Relaxed structures: amorphous C71H29 at 1.997 g/cm³

A learned potential made each cell by melting and quenching, and DFT then relaxed it at 0 K.

A cell of the glass, at a fixed density (C88H36), relaxed in r2SCAN+rVV10:
124
Lattice="9.6872 0 0 0 9.6872 0 0 0 9.6872" pbc="T T T"
C 9.267 5.636 0.001
H 7.637 8.655 0.086
H 6.065 4.324 0.211
C 1.528 3.441 0.277
H 0.056 8.364 0.33
C 2.451 4.422 0.413
C 5.243 3.672 0.465
C 8.797 3.289 0.7
H 8.756 9.629 0.674
C 4.007 6.171 0.95
C 0.596 1.4 1.004
H 5.09 6.109 1.037
C 8.798 0.937 1.068
H 2.683 1.3 1.224
C 0.358 5.741 1.215
H 1.955 9.413 1.24
C 0.578 2.892 1.266
H 7.274 5.621 1.428
H 3.726 7.06 1.523
H 1.188 7.729 1.499
C 1.827 0.742 1.629
C 3.364 4.841 1.591
C 4.472 3.761 1.705
C 7.777 3.543 1.777
H 0.309 4.862 1.832
C 1.098 6.709 1.806
C 7.776 1.148 2.133
H 8.96 8.391 2.116
C 7.323 4.88 2.228
C 7.243 2.462 2.341
H 0.741 3.144 2.316
H 8.187 6.862 2.414
C 4.667 2.847 2.701
H 6.335 4.817 2.687
C 8.291 7.86 2.787
C 7.066 0.298 2.92
C 2.777 5.246 2.944
C 6.998 8.565 2.919
H 3.199 0.222 3.04
H 8 5.249 3.002
C 1.837 6.307 2.973
C 2.188 0.611 3.202
C 6.07 2.447 3.266
H 5.717 6.9 3.291
C 5.83 7.981 3.295
C 3.63 2.655 3.696
H 9.255 0.314 3.884
C 1.509 9.12 3.876
C 6.297 1.082 3.96
C 2.555 1.881 3.993
H 6.192 3.227 4.034
C 4.8 8.767 3.954
H 0.807 4.05 4.133
C 8.925 7.883 4.207
C 2.248 7.981 4.184
C 2.979 4.839 4.257
C 5.087 0.332 4.379
C 1.489 6.687 4.377
C 0.083 9.17 4.357
H 8.276 3.138 4.553
C 0.015 6.665 4.587
C 3.649 8.037 4.594
C 3.527 3.612 4.826
H 8.095 7.967 4.915
H 4.457 0.776 5.126
C 7.347 1.226 5.144
C 0.802 4.502 5.14
C 9.317 5.476 5.095
C 8.451 2.255 5.161
C 2.021 5.502 5.184
H 8.29 5.196 5.288
C 2.427 2.556 5.446
C 3.973 7.571 5.817
C 0.335 9.441 5.802
C 9.608 2.204 5.912
C 4.57 3.793 5.905
C 1.035 3.253 6.038
H 6.423 9.222 5.995
C 7.235 0.25 6.064
C 5.514 4.707 6.137
H 4.983 7.836 6.119
C 3.324 1.891 6.54
H 0.602 7.353 6.512
C 0.271 0.961 6.564
C 2.458 5.757 6.607
C 0.521 8.4 6.714
C 4.402 2.755 6.839
C 6.216 5.563 6.828
H 2.472 9.62 6.832
H 7.912 0.128 6.889
C 3.265 6.869 6.872
H 7.23 2.758 6.954
C 3.266 0.611 7.104
H 5.72 6.511 7.064
H 7.976 7.465 7.183
C 1.38 3.635 7.499
C 7.439 5.443 7.613
C 2.135 4.856 7.655
C 8.187 6.611 7.816
C 4.359 0.093 7.896
C 0.39 0.638 7.941
C 5.35 2.478 7.945
C 6.93 2.924 8.005
C 0.433 8.892 7.992
C 5.413 0.984 8.164
C 3.723 7.218 8.191
C 7.655 4.273 8.371
C 4.546 8.422 8.397
C 1.133 2.923 8.682
C 6.607 0.669 8.829
C 7.422 1.815 8.838
C 9.14 6.72 8.814
C 2.739 5.142 8.918
C 0.384 1.652 9.024
C 0.349 7.909 9.076
C 5.734 8.157 9.098
C 3.536 6.254 9.192
C 4.718 2.844 9.26
H 1.352 7.498 9.258
C 6.751 9.045 9.313
C 8.617 4.406 9.405
H 5.914 7.134 9.4
H 3.819 2.284 9.49
C 8.573 1.952 9.655

A cell of the glass, at a fixed density (C88H36), relaxed in r2SCAN+rVV10:
124
Lattice="9.6872 0 0 0 9.6872 0 0 0 9.6872" pbc="T T T"
C 0.755 4.698 0.119
H 6.205 0.124 0.214
H 3.973 9.346 0.302
H 3.506 4.743 0.491
H 9.62 6.63 0.57
C 0.95 3.292 0.7
H 4.791 6.479 0.679
C 1.682 8.577 0.673
C 3.334 2.792 0.92
C 2.489 7.334 0.933
H 5.38 2.43 0.997
C 6.533 5.395 0.974
C 6.298 7.91 0.997
C 9.152 9.63 1.018
C 0.195 5.719 1.128
H 0.056 3.005 1.23
C 5.666 6.588 1.305
C 7.468 3.065 1.496
H 8.927 5.31 1.458
C 0.651 9.055 1.536
C 4.522 2.684 1.594
C 2.132 3.082 1.563
H 6.835 2.242 1.822
C 6.888 4.415 2.001
C 7.17 8.231 1.966
H 7.398 0.659 2.141
H 8.366 2.869 2.09
C 8.052 9.477 2.076
C 2.195 6.712 2.238
C 0.947 6.13 2.355
H 5.202 0.272 2.587
H 4.522 5.613 2.73
C 5.137 6.517 2.751
C 2.137 3.125 2.94
C 4.531 2.728 2.971
C 0.61 9.286 3.016
H 0.983 0.628 3.141
H 0.032 3.432 3.214
C 7.287 7.424 3.19
C 4.239 7.568 3.343
C 6.702 4.7 3.36
C 2.9 7.128 3.395
C 8.81 9.262 3.419
C 3.313 2.897 3.647
C 0.329 6.17 3.594
H 1.258 8.69 3.626
C 5.242 0.137 3.662
H 9.025 5.754 3.686
C 6.384 6.257 3.691
C 0.962 3.419 3.781
C 5.66 2.485 3.871
C 8.2 7.991 4
H 8.605 0.398 4.113
H 1.1 4.438 4.158
C 4.555 8.685 4.175
C 6.429 3.525 4.337
H 4.197 4.933 4.252
C 5.609 1.17 4.466
C 2.229 7.272 4.619
C 0.89 6.868 4.668
H 8.671 4.213 4.753
C 0.875 2.535 4.962
C 3.211 2.753 5.102
C 6.238 6.401 5.246
C 4.403 4.806 5.297
C 8.404 7.503 5.337
C 8.432 3.404 5.43
C 3.862 8.921 5.409
C 2.055 2.077 5.555
C 7.121 3.101 5.563
C 9.432 2.498 5.739
C 0.056 7.348 5.724
C 2.753 8.089 5.659
C 5.817 0.835 5.929
C 3.928 3.676 5.94
H 6.456 9.627 5.945
H 9.149 0.471 6.015
C 5.269 5.672 5.973
C 7.289 6.934 6.021
C 4.38 0.28 6.414
C 6.666 2.004 6.6
C 9.226 1.369 6.665
H 2.158 5.348 6.72
C 2.003 1.357 6.782
C 1.987 8.148 6.847
C 0.68 7.742 6.906
C 3.413 1.194 7.254
H 6.033 2.532 7.32
H 0.438 4.98 7.253
C 0.816 1.071 7.419
C 7.886 1.363 7.447
C 3.933 3.67 7.374
C 5.255 5.599 7.42
C 7.401 6.624 7.408
H 7.62 0.299 7.451
C 1.477 5.133 7.534
H 7.702 3.913 7.837
H 4.211 7.283 7.782
H 0.111 7.954 7.8
C 3.858 9.623 7.842
H 8.351 6.8 7.897
C 3.65 2.443 8.037
C 2.658 8.672 8.03
C 4.209 4.858 8.069
C 6.424 5.983 8.13
C 3.693 7.724 8.626
C 0.668 0.398 8.686
H 6.591 8.618 8.651
C 1.845 5.035 8.818
C 7.496 3.972 8.899
C 8.027 1.552 9.015
H 9.586 4.573 9.144
C 4.495 8.941 9.115
C 1.668 9.154 9.075
C 3.308 2.187 9.311
C 6.828 5.179 9.342
C 3.305 5.289 9.253
H 7.143 1.036 9.38
C 9.175 0.61 9.474
H 2.905 1.193 9.455
H 1.035 2.626 9.527
C 5.956 8.821 9.522
C 3.199 6.773 9.597
C 7.762 2.918 9.686

A cell of the glass, at a fixed density (C88H36), relaxed in r2SCAN+rVV10:
124
Lattice="9.6872 0 0 0 9.6872 0 0 0 9.6872" pbc="T T T"
C 8.805 7.209 0.047
C 5.306 1.895 0.14
H 1.344 8.987 0.088
C 4.737 0.664 0.215
H 1.71 5.396 0.157
C 2.507 5.861 0.72
H 4.892 7.61 0.701
C 4.878 3.094 0.872
C 8.405 0.275 0.956
C 9.571 1.322 1.082
C 7.286 3.448 1.101
C 3.577 3.532 1.102
H 7.441 0.725 1.184
C 2.452 1.37 1.246
C 2.394 2.729 1.16
C 0.984 3.416 1.248
C 3.688 0.489 1.299
C 5.968 3.896 1.327
C 9.318 7.603 1.307
H 3.345 9.146 1.307
H 1.032 4.431 1.63
C 3.338 4.914 1.605
C 1.182 0.741 1.733
H 1.237 9.349 1.692
C 2.028 6.826 1.752
C 8.683 8.78 1.819
C 9.507 2.71 2.026
C 8.259 3.655 2.08
C 5.794 5.067 2.067
C 4.524 5.672 2.078
C 0.683 7.105 2.14
H 6.011 8.273 2.232
H 4.163 0.645 2.278
H 2.735 4.774 2.528
C 4.35 6.94 2.544
C 3.019 7.405 2.522
C 6.808 5.554 2.887
H 7.626 1.194 2.971
H 5.905 1.291 3.051
H 3.93 2.661 3.119
C 7.907 4.653 3.098
C 5.533 7.723 3.062
C 1.157 1.158 3.175
H 2.746 8.181 3.214
C 8.617 9.006 3.164
C 0.277 2.231 3.38
C 0.562 7.286 3.564
C 7.907 0.428 3.668
C 6.5 6.763 3.701
H 5.213 8.471 3.797
C 5.629 1.741 3.992
C 4.516 2.517 4.01
H 2.718 9.592 3.962
C 9.284 8.155 4.06
C 1.93 0.611 4.165
H 2.226 6.058 4.169
H 2.163 3.298 4.314
C 8.24 4.685 4.464
C 1.434 6.713 4.5
C 9.672 2.61 4.693
C 7.468 0.508 4.939
C 6.906 6.876 4.996
C 6.34 1.414 5.167
C 4.054 3.043 5.204
C 2.75 3.618 5.167
C 8.905 3.72 5.175
C 9.145 8.362 5.419
C 1.593 0.888 5.489
H 6.463 4.913 5.49
C 7.401 5.517 5.462
C 0.561 1.803 5.72
H 1.14 4.732 5.839
C 1.369 7.009 5.847
C 6.832 8.121 5.894
C 7.959 9.107 5.86
H 4.139 9.597 5.911
C 2.167 4.47 6.026
H 5.169 6.515 6.335
C 0.292 7.761 6.316
C 5.842 1.895 6.405
C 4.718 2.744 6.407
C 3.301 9.056 6.353
C 2.123 0.126 6.563
C 8.678 3.95 6.584
C 2.563 6.694 6.682
C 3.514 7.755 6.715
C 8.023 5.2 6.781
C 5.911 8.416 6.837
C 2.924 5.361 6.875
H 8.148 9.436 6.878
C 0.16 1.947 7.043
C 4.904 7.354 6.982
H 7.527 1.177 7.415
H 0.133 7.911 7.371
C 9.019 2.985 7.477
H 3.005 2.878 7.626
C 4.03 3.281 7.616
C 3.993 4.784 7.648
C 6.472 1.273 7.661
H 7.433 6.925 7.748
C 1.534 0.141 7.845
C 5.866 9.537 7.824
C 8.023 6.027 7.858
C 0.619 1.149 8.105
C 4.949 6.891 8.403
H 4.508 2.93 8.497
C 4.816 5.476 8.501
H 1.581 7.804 8.536
H 1.199 3.692 8.747
C 8.855 2.892 8.933
C 1.876 8.802 8.859
C 6.471 2.068 8.964
C 8.826 6.045 9.025
H 2.942 8.741 9.037
C 5.196 9.265 9.016
H 5.402 4.944 9.233
H 9.439 5.208 9.314
H 8.101 7.933 9.328
C 0.156 1.815 9.354
C 5.025 7.867 9.353
C 7.497 2.797 9.51
C 0.543 3.271 9.506
H 8.353 0.01 9.586
H 3.152 6.351 9.685

A cell of the glass, at a fixed density (C89H36), relaxed in r2SCAN+rVV10:
125
Lattice="9.7225 0 0 0 9.7225 0 0 0 9.7225" pbc="T T T"
C 2.32 9.32 0.031
C 7.947 3.024 0.391
C 5.801 0.143 0.529
C 1.414 5.132 0.64
C 9.695 4.811 0.693
C 5.198 1.28 0.837
H 7.17 3.696 0.753
C 2.447 1.818 0.995
C 3.368 2.966 1.139
H 1.128 7.901 1.106
C 1.454 8.936 1.064
C 4.773 2.386 1.415
C 8.195 2.001 1.487
H 7.224 5.341 1.453
H 6.413 7.371 1.53
C 6.877 9.433 1.482
H 4.691 5.271 1.823
C 7.095 8.158 1.822
C 7.813 0.743 1.909
C 1.833 4.706 1.921
C 9.287 5.303 2.037
C 1.097 0.118 2.052
C 1.661 1.398 2.07
H 9.604 6.357 2.053
H 6.39 3.53 2.312
C 3.039 3.913 2.328
C 7.824 5.283 2.363
H 7.993 7.895 2.358
C 5.356 3.293 2.464
C 4.447 4.523 2.573
C 8.767 2.32 2.836
H 7.544 4.413 2.938
C 0.627 4.556 2.863
H 7.557 6.143 2.949
H 2.85 9.338 3.136
C 8.66 0.766 3.197
C 0.239 3.083 3.317
C 0.296 9.626 3.306
C 1.44 2.143 3.379
H 7.916 2.724 3.405
H 4.381 7.636 3.366
H 4.539 5.016 3.54
H 5.745 1.484 3.658
C 5.21 2.432 3.696
C 2.618 3.131 3.688
H 3.066 6.167 3.899
C 2.017 6.405 3.887
C 1.673 7.723 3.925
C 0.301 8.14 3.919
C 2.747 8.783 4.072
C 1.105 5.241 4.176
C 3.796 2.381 4.27
C 4.106 8.195 4.268
H 4.833 9.013 4.326
C 1.003 0.79 4.434
H 9.706 3.229 4.37
H 8.736 5.175 4.424
C 9.094 7.21 4.511
C 8.313 0.71 4.652
H 6.895 5.468 4.673
C 7.737 7.467 4.738
H 7.389 8.486 4.664
C 2.07 4.147 4.783
C 9.516 5.733 4.936
C 4.971 3.079 5.007
C 6.704 6.502 4.953
C 2.351 0.194 5.094
H 7.324 0.658 5.091
C 3.47 1.216 5.105
H 5.001 4.161 5.088
H 2.901 4.635 5.295
C 9.454 0.731 5.362
H 8.1 3.368 5.401
C 5.497 6.751 5.449
C 4.309 7.311 5.488
H 1.573 3.542 5.552
H 1.36 6.963 6.087
C 4.238 1.232 6.226
H 6.29 1.865 6.205
C 5.28 2.287 6.273
C 8.352 3.796 6.377
C 9.193 5.198 6.438
H 9.621 8 6.533
C 3.458 7.159 6.705
C 9.504 0.422 6.841
C 2.343 9.619 6.759
H 1.401 1.759 6.939
C 1.988 6.852 6.952
C 7.242 4.535 7.102
C 7.931 5.726 7.205
C 1.175 0.741 7.281
C 3.543 0.712 7.312
C 8.945 2.854 7.347
C 9.197 8.662 7.276
H 4.057 6.599 7.395
C 2.62 8.23 7.41
C 8.561 1.422 7.485
C 5.153 3.106 7.521
C 0.482 4.969 7.56
C 5.994 4.233 7.715
C 7.803 8.23 7.673
C 7.37 6.883 7.832
C 7.411 0.929 8.011
C 1.495 5.837 7.958
H 0.07 8.509 8.19
C 7.02 9.264 8.191
C 0.101 3.636 8.29
H 1.157 0.773 8.359
H 6.644 1.603 8.362
C 3.582 1.392 8.532
C 4.207 2.731 8.504
H 1.031 3.091 8.527
C 6.098 6.608 8.489
C 5.537 5.268 8.579
C 2.878 8.307 8.859
C 5.336 7.689 9.041
C 5.905 8.998 9.023
H 7.499 2.56 9.261
C 2.08 5.759 9.3
C 4.383 4.978 9.367
C 3.939 7.387 9.37
C 3.511 6.102 9.532
C 3.918 3.633 9.55
C 2.755 0.946 9.657
C 9.124 3.874 9.657

A cell of the glass, at a fixed density (C88H36), relaxed in r2SCAN+rVV10:
124
Lattice="9.6872 0 0 0 9.6872 0 0 0 9.6872" pbc="T T T"
H 8.394 4.337 0.081
C 6.358 9.031 0.21
C 1.348 9.271 0.224
H 7.425 7.199 0.273
C 0.326 7.29 0.25
H 8.866 0.095 0.43
H 4.115 0.389 0.543
C 0.152 0.584 0.453
C 9.612 6 0.501
C 3.266 3.44 0.644
C 2.198 2.498 0.705
C 4.198 5.991 0.7
H 4.06 8.133 0.682
C 1.387 7.957 0.829
H 7.474 1.754 0.894
C 3.95 7.281 1.353
C 4.81 5.015 1.475
C 6.642 9.49 1.477
C 4.296 3.725 1.561
C 1.884 1.599 1.73
H 0.472 4.314 1.69
C 0.538 1.143 1.77
C 7.124 1.182 1.755
C 0.421 5.408 1.759
C 2.349 7.318 1.83
H 4.63 0.969 2.179
H 5.508 5.342 2.235
C 1.791 5.923 2.214
C 4.739 7.603 2.61
C 8.993 5.777 2.711
C 6.893 8.715 2.667
H 8.864 6.848 2.82
C 2.658 1.505 2.86
C 6.939 2.047 2.937
C 4.627 3.003 2.857
C 8.061 1.075 3.022
C 9.559 1.196 2.968
C 4.132 1.544 2.958
C 6.213 7.538 3.018
H 8.291 3.861 3.083
H 1.839 4.094 3.103
C 2.345 5.058 3.067
C 2.513 8.144 3.1
C 8.12 4.919 3.248
C 6.083 2.997 3.296
C 3.922 8.31 3.433
H 0.455 8.12 3.529
C 7.635 9.438 3.627
C 1.444 8.413 3.853
C 0.645 1.42 4.14
C 2.045 1.507 4.086
H 3.901 6.088 4.125
C 6.849 6.796 4.07
C 4.312 3.921 4.187
C 3.341 5.159 4.159
C 6.973 5.278 4.187
C 5.916 4.063 4.349
C 4.347 0.952 4.38
H 0.789 3.726 4.446
H 5.503 8.908 4.644
C 4.434 9.094 4.582
H 5.274 1.334 4.815
H 1.495 8.933 4.797
C 7.787 7.462 4.948
C 7.919 8.879 4.87
C 3.189 1.624 5.091
C 9.571 1.982 5.232
C 0.114 3.354 5.191
H 7.404 5.205 5.183
H 6.164 3.695 5.345
C 3.747 3.079 5.365
C 2.433 5.065 5.447
H 1.419 6.986 5.409
C 1.241 5.94 5.634
H 4.988 6.683 5.675
H 2.934 8.019 5.668
C 9.608 5.642 5.891
C 3.877 8.518 5.913
C 8.568 1.42 5.989
H 4.573 2.853 6.041
C 9.2 4.235 6.022
C 8.538 6.741 6.049
C 2.754 3.92 6.101
C 8.396 9.611 6.132
C 2.956 1.052 6.42
H 9.39 9.184 6.362
C 4.759 7.405 6.459
C 7.735 2.339 6.666
C 8.115 3.712 6.759
H 5.706 7.787 6.824
C 3.461 9.573 6.871
C 2.168 3.266 7.229
C 2.202 1.898 7.287
C 6.551 1.928 7.34
H 4.259 6.847 7.251
C 8.179 6.905 7.387
C 7.523 9.29 7.359
C 7.401 4.577 7.594
C 6.525 0.556 7.813
C 5.702 2.924 7.812
C 6.133 4.233 7.987
C 7.549 8.051 7.964
H 4.72 2.701 8.178
C 8.162 5.677 8.186
C 1.513 1.199 8.297
C 3.39 9.313 8.345
H 0.965 4.672 8.384
H 9.12 1.957 8.482
C 1.7 3.876 8.522
H 5.512 4.928 8.534
H 3.619 8.275 8.572
H 2.835 6.401 8.748
C 2.062 0.034 8.848
C 5.774 0.249 8.936
H 4.029 1.579 8.963
C 0.314 1.67 9.048
H 5.961 7.089 9.015
C 4.359 0.573 9.184
H 9.498 7.825 9.15
C 2.903 4.356 9.304
C 3.343 5.646 9.337
C 6.797 7.763 9.271
C 1.253 2.75 9.411
C 8.684 5.327 9.406

A cell of the glass, at a fixed density (C88H36), relaxed in r2SCAN+rVV10:
124
Lattice="9.6872 0 0 0 9.6872 0 0 0 9.6872" pbc="T T T"
C 8.76 0.696 0.008
H 4.837 1.219 0.035
C 7.732 6.163 0.065
C 9.166 6.408 0.115
H 2.519 9.465 0.146
C 2.183 8.425 0.155
H 7.581 8.681 0.248
H 8.94 1.735 0.255
H 6.379 4.065 0.365
C 7.775 0.009 0.573
C 2.442 5.645 0.806
C 6.713 6.548 0.85
H 1.125 1.304 0.957
C 2.742 2.648 1.047
H 0.291 3.958 0.984
H 1.829 4.784 1.023
H 5.609 8.738 1.023
C 0.016 7.294 1.057
C 1.206 8.096 1.245
H 4.333 4.044 1.266
C 5.559 6.697 1.313
C 1.682 1.974 1.598
C 6.947 0.476 1.672
H 8.427 3.672 1.682
C 3.283 5.982 1.839
H 8.958 7.541 1.819
C 5.772 9.415 1.838
C 3.818 3.29 1.872
C 9.423 4.072 1.901
C 4.393 6.939 1.948
H 4.552 2.518 2.121
H 9.307 5.13 2.115
H 8.448 1.795 2.346
H 2.143 9.63 2.269
C 1.414 8.833 2.431
C 7.42 1.488 2.486
C 1.141 2.28 2.927
C 0.36 3.375 3.046
C 4.288 7.909 3.017
C 5.006 9.161 2.965
C 3.301 3.935 3.148
H 7.291 4.238 3.083
C 3.105 5.272 3.102
C 6.621 2.198 3.388
C 1.03 8.838 3.818
C 7.038 3.567 3.905
H 5.298 4.842 3.95
C 4.896 0.426 4.043
C 5.444 1.767 3.965
C 2.62 6.32 4.012
H 8.525 7.795 4.031
C 3.406 7.59 4.067
C 1.53 1.592 4.177
C 3.396 3.135 4.363
C 0.005 3.925 4.378
C 1.253 6.325 4.397
H 6.918 8.833 4.35
C 0.176 5.414 4.514
C 1.127 0.307 4.598
C 5.766 4.091 4.585
C 4.835 2.897 4.793
C 8.284 3.395 4.833
C 0.781 7.69 4.807
H 8.453 2.323 4.938
C 2.497 2.248 4.954
C 8.957 7.535 5.005
H 0.677 3.455 5.098
C 4.246 0.011 5.195
C 8.778 6.085 5.173
C 3.542 8.456 5.231
C 6.885 8.453 5.367
H 5.945 4.581 5.539
C 5.988 7.607 5.824
C 7.953 5.469 6.07
C 8.254 8.39 6.071
C 0.914 9.669 6.087
C 4.808 2.411 6.205
C 8.106 4.042 6.153
C 1.396 8.148 6.205
C 4.175 0.991 6.337
C 2.804 1.753 6.342
C 9.069 9.668 6.31
C 2.862 8.029 6.412
H 1.063 4.332 6.589
C 8.501 1.134 6.712
H 5.786 2.527 6.677
H 7.413 1.197 6.751
C 5.835 6.706 6.784
C 1.664 0.965 7.023
C 3.581 2.959 6.983
C 3.16 4.435 7
H 0.862 7.658 7.022
C 1.831 4.821 7.164
C 7.264 6.211 7.182
C 9.245 2.249 7.27
C 8.645 3.563 7.321
C 8.041 7.58 7.377
C 4.482 0.564 7.748
C 0.859 2.031 7.673
C 4.675 6.533 7.723
C 3.618 7.776 7.725
H 5.634 8.556 7.719
H 2.131 0.377 7.818
C 4.22 5.089 7.756
H 9.007 7.388 7.827
H 7.492 8.221 8.069
C 4.674 8.858 8.123
C 8.723 4.626 8.329
C 1.401 5.515 8.303
C 4.021 2.84 8.456
C 4.88 4.15 8.501
H 6.712 3.218 8.581
C 7.384 5.272 8.567
C 4.608 1.502 8.698
H 5.105 6.666 8.724
C 1.454 2.67 8.774
C 0.043 5.464 8.782
C 2.697 7.535 8.94
H 9.407 0.233 8.965
C 6.307 4.173 8.96
C 2.302 6.176 9.221
H 4.755 8.793 9.206
C 2.747 2.732 9.303
H 0.706 3.072 9.437
